Relaxed surfaces of La2Pt3Ge (R-3m)

Miller indices refer to the conventional cell with roughly a = 5.8 Å, c = 12.3 Å. A slab's termination, or an adsorbate's site, needn't be the most stable one. Unless it was free, the lattice is the bulk crystal's, which may come from another functional.

A (20-25) slab (12 Ge, 24 La and 36 Pt atoms), relaxed in r2SCAN:
72
Lattice="11.3128 0 0 -2.8282 11.8899 0 0 0 26.3235" pbc="T T F"
Ge -0.012 0.632 8.031
La -0.009 5.339 8.195
La 5.657 5.345 8.236
Pt 5.655 8.378 8.843
Pt -0.002 8.377 8.852
La 5.543 11.345 8.914
Pt 1.447 2.433 8.959
Pt 9.86 2.452 8.952
La 0.107 11.341 8.951
Pt 4.29 2.354 9.117
Pt 7.026 2.372 9.112
La 2.832 8.878 9.386
La 8.477 8.997 9.358
Ge 2.855 4.399 9.703
Ge 8.46 4.41 9.762
Pt 5.67 0.161 10.085
Pt -0.009 0.375 10.49
Pt -1.412 6.408 10.543
Pt 1.406 6.363 10.573
Pt 4.232 6.371 10.592
Pt 7.082 6.417 10.556
La -0.013 3.521 11.306
La 5.666 3.473 11.406
Ge 5.651 8.532 11.365
Ge -0.003 8.562 11.375
La 2.76 1.539 11.629
La 8.548 1.509 11.614
Pt 1.416 10.618 12.036
Pt 4.25 10.607 12.039
Pt -1.425 10.592 12.085
Pt 7.079 10.571 12.078
Pt 2.819 4.673 12.379
Pt 8.492 4.687 12.386
La 8.497 7.82 12.926
La 2.815 7.869 12.926
Ge 5.657 0.78 12.991
Ge -0.001 1.019 13.333
La 0.013 5.82 13.398
La 5.644 5.869 13.397
Pt 0.009 9.015 13.944
Pt 5.649 9.002 13.937
Pt 4.253 3.097 14.239
Pt 7.062 3.118 14.245
Pt 1.413 3.071 14.287
Pt 9.891 3.082 14.284
La 2.896 0.26 14.694
La 8.421 0.29 14.709
Ge 2.831 5.127 14.948
La 8.475 10.216 14.918
Ge 8.49 5.157 14.958
La 2.841 10.168 15.017
Pt -1.404 7.318 15.731
Pt 5.666 1.424 15.833
Pt 1.422 7.326 15.751
Pt 4.241 7.281 15.78
Pt 7.059 7.272 15.767
Pt -0.014 1.638 16.239
Ge -0.027 9.29 16.62
Ge 5.681 9.279 16.561
La -0.004 4.81 16.937
La 5.664 4.692 16.966
Pt -1.462 11.335 17.207
Pt 7.115 11.316 17.211
La 2.721 2.348 17.372
La 8.598 2.343 17.41
Pt 4.281 11.237 17.372
Pt 1.381 11.255 17.364
Pt 2.83 5.312 17.471
Pt 8.486 5.311 17.481
La 2.837 8.35 18.128
La 8.484 8.344 18.087
Ge 5.669 1.167 18.293

A (20-25) slab (6 Ge, 12 La and 18 Pt atoms), relaxed in r2SCAN with the first 14 atoms held:
36
Lattice="5.6564 0 0 -2.8282 11.8899 0 0 0 26.1447" pbc="T T F"
La 0 3.581 11.202
Ge 0 8.526 11.381
La 2.828 1.582 11.56
Pt 2.828 4.713 12.271
Pt -1.414 10.658 12.271
Pt 1.414 10.658 12.271
La 2.828 7.844 12.983
Ge 0 0.899 13.162
La 0 5.845 13.341
Pt 1.414 3.031 14.052
Pt 4.242 3.031 14.052
Pt 0 8.976 14.052
La 2.828 0.217 14.763
Ge 2.828 5.163 14.942
Ge 0.001 0.729 7.967
La 0.001 5.549 8.163
La 0.002 11.504 8.609
Pt 4.22 2.546 8.882
Pt 1.434 2.552 8.877
Pt -0.001 8.572 8.857
La 2.828 9.158 9.506
Ge 2.83 4.523 9.658
Pt 0.001 0.355 10.451
Pt -1.428 6.494 10.533
Pt 1.429 6.494 10.532
La 2.828 10.157 15.058
Pt -1.403 7.275 15.782
Pt 1.401 7.276 15.785
Pt 0 1.635 16.085
Ge -0.001 9.306 16.746
La 0.001 4.7 16.874
La 2.828 2.355 17.24
Pt -1.46 11.374 17.254
Pt 1.456 11.376 17.254
Pt 2.828 5.263 17.475
La 2.829 8.214 18.141

A (0001) slab (8 Ge, 16 La and 24 Pt atoms), relaxed in r2SCAN:
48
Lattice="5.6564 0 0 0 9.7972 0 0 0 32.9275" pbc="T T F"
Ge 0 9.791 8.141
La 2.828 1.713 8.416
La 0 6.44 8.487
Pt 0 1.708 9.958
Pt 1.42 4.091 9.972
Pt 4.236 4.091 9.972
Pt 2.828 6.484 9.988
Pt 1.455 8.901 9.957
Pt 4.202 8.901 9.957
La 2.828 1.589 11.552
La 0 6.558 11.631
Ge 0 3.26 12.231
Ge 2.828 8.172 12.252
La 0 0.028 12.614
La 2.828 4.873 12.612
Pt 1.418 2.454 14.311
Pt 4.238 2.454 14.311
Pt 0 4.894 14.341
Pt 1.418 7.339 14.336
Pt 4.238 7.339 14.336
Pt 2.828 9.792 14.315
La 2.828 4.915 15.844
La 0 9.776 15.804
Ge 2.828 1.616 16.443
Ge 0 6.549 16.484
La 0 3.249 17.083
La 2.828 8.186 17.124
Pt 1.41 0.825 18.592
Pt 4.246 0.825 18.592
Pt 2.828 3.271 18.587
Pt 1.41 5.711 18.616
Pt 4.246 5.711 18.616
Pt 0 8.169 18.612
La 0 3.291 20.316
La 2.828 8.136 20.314
Ge 2.828 4.905 20.697
Ge 0 9.789 20.676
La 2.828 1.606 21.296
La 0 6.576 21.375
Pt 0 1.68 22.94
Pt 1.408 4.073 22.955
Pt 4.248 4.073 22.955
Pt 2.828 6.456 22.969
Pt 1.373 9.061 22.97
Pt 4.283 9.061 22.97
La 2.828 1.724 24.441
La 0 6.451 24.511
Ge 2.828 8.171 24.786

A (10-14) slab (10 Ge, 20 La and 30 Pt atoms), relaxed in r2SCAN with the first 16 atoms held:
60
Lattice="7.8319 0 0 0 11.3128 0 0 0 29.1559" pbc="T T F"
Ge 7.155 0 13.226
Pt 3.239 2.828 13.226
Ge 7.155 5.656 13.226
Pt 3.239 8.485 13.226
La 4.098 0 14.525
La 4.098 5.656 14.525
Pt 1.196 1.414 14.578
La 6.126 2.828 14.631
Pt 1.196 4.242 14.578
Pt 1.196 7.071 14.578
La 6.126 8.485 14.631
Pt 1.196 9.899 14.578
Pt 6.986 0 15.93
Ge 3.07 2.828 15.93
Pt 6.986 5.656 15.93
Ge 3.07 8.485 15.93
La 7.299 2.443 8.042
Pt 4.441 2.76 8.141
Ge 0.122 5.639 8.146
La 6.987 8.616 8.8
La 4.646 5.437 8.923
La 4.479 0.098 9.026
Pt 1.743 4.166 9.344
Pt 1.764 7.102 9.399
Pt 1.721 1.343 9.494
Pt 1.732 9.891 9.563
Ge 3.86 8.43 9.859
Pt 7.219 0.007 10.258
Pt 7.255 5.716 10.543
Ge 3.586 2.831 10.625
La 0.192 2.835 11.695
Pt 5.209 7.128 11.81
Pt 5.24 9.86 11.76
Pt 5.272 1.383 11.871
Pt 5.258 4.29 11.92
La 2.387 5.716 11.878
La 0.24 8.479 11.866
La 2.378 11.253 11.985
La 0.023 2.778 17.15
Pt 4.971 7.124 17.234
Pt 4.948 4.214 17.284
La 7.829 8.534 17.289
Pt 5.017 9.95 17.34
La 2.152 11.306 17.296
Pt 4.978 1.374 17.379
La 2.216 5.657 17.482
Ge 6.621 5.659 18.554
Pt 2.958 8.552 18.609
Pt 2.995 2.81 18.895
Ge 6.338 11.232 19.293
Pt 0.631 1.388 19.584
Pt 0.664 4.154 19.649
Pt 0.643 6.984 19.802
Pt 0.613 9.918 19.762
La 5.723 2.907 20.115
La 5.555 8.245 20.244
La 3.192 0.132 20.399
Pt 5.695 5.56 21.026
Ge 2.265 8.449 21.008
La 2.874 5.242 21.172

A (01-15) slab (10 Ge, 20 La and 30 Pt atoms), relaxed in r2SCAN:
60
Lattice="9.6609 0 0 -3.3118 10.8172 0 0 0 27.0991" pbc="T T F"
Pt 2.135 3.615 8.341
La 7.13 2.242 8.583
La 5.496 7.542 8.618
La 3.407 0.998 8.911
La 1.732 6.49 8.89
Ge 4.492 4.344 8.964
Ge 2.926 9.761 9.078
Pt 0.409 1.624 9.186
Pt -0.413 4.282 9.187
Pt -1.221 7.072 9.24
Pt -2.024 9.679 9.236
Pt 6.766 5.015 10.106
Pt 5.121 10.458 10.106
La 0.308 8.968 11.008
Pt 5.101 3.003 11.122
La 1.975 3.562 11.122
Pt 4.266 5.774 11.133
Pt 5.905 0.366 11.18
Pt 3.461 8.413 11.185
Ge 1.148 0.351 11.406
Ge -0.522 5.754 11.383
La 8.272 2.51 11.572
La 6.616 7.961 11.595
Pt 3.465 1.065 12.335
Pt 1.817 6.47 12.328
La 6.536 4.954 13.214
La 4.896 10.38 13.271
Ge 5.784 1.803 13.546
Pt 0.142 4.48 13.55
Pt -0.675 7.191 13.528
Pt -1.514 9.889 13.55
Pt 0.959 1.769 13.571
Ge 4.16 7.157 13.553
La 1.737 9.398 13.828
La 3.409 4.006 13.885
Pt 8.128 2.491 14.771
Pt 6.48 7.895 14.764
La 3.329 0.999 15.504
La 1.672 6.45 15.527
Ge 0.805 3.206 15.717
Ge -0.864 8.609 15.693
Pt 6.484 0.548 15.914
Pt 4.04 8.594 15.919
Pt 5.679 3.186 15.966
La 7.97 5.398 15.977
Pt 4.844 5.958 15.977
La 6.325 10.809 16.091
Pt 3.179 3.946 16.993
Pt 1.512 9.32 16.993
Pt 1.505 1.888 17.859
Pt 0.696 4.679 17.912
Pt -0.126 7.337 17.914
Pt -1.004 10.098 17.864
Ge 3.707 10.017 18.021
Ge 5.453 4.616 18.136
La 8.213 2.47 18.21
La 6.537 7.962 18.188
La 4.449 1.418 18.481
La 2.815 6.718 18.516
Pt 7.81 5.345 18.758
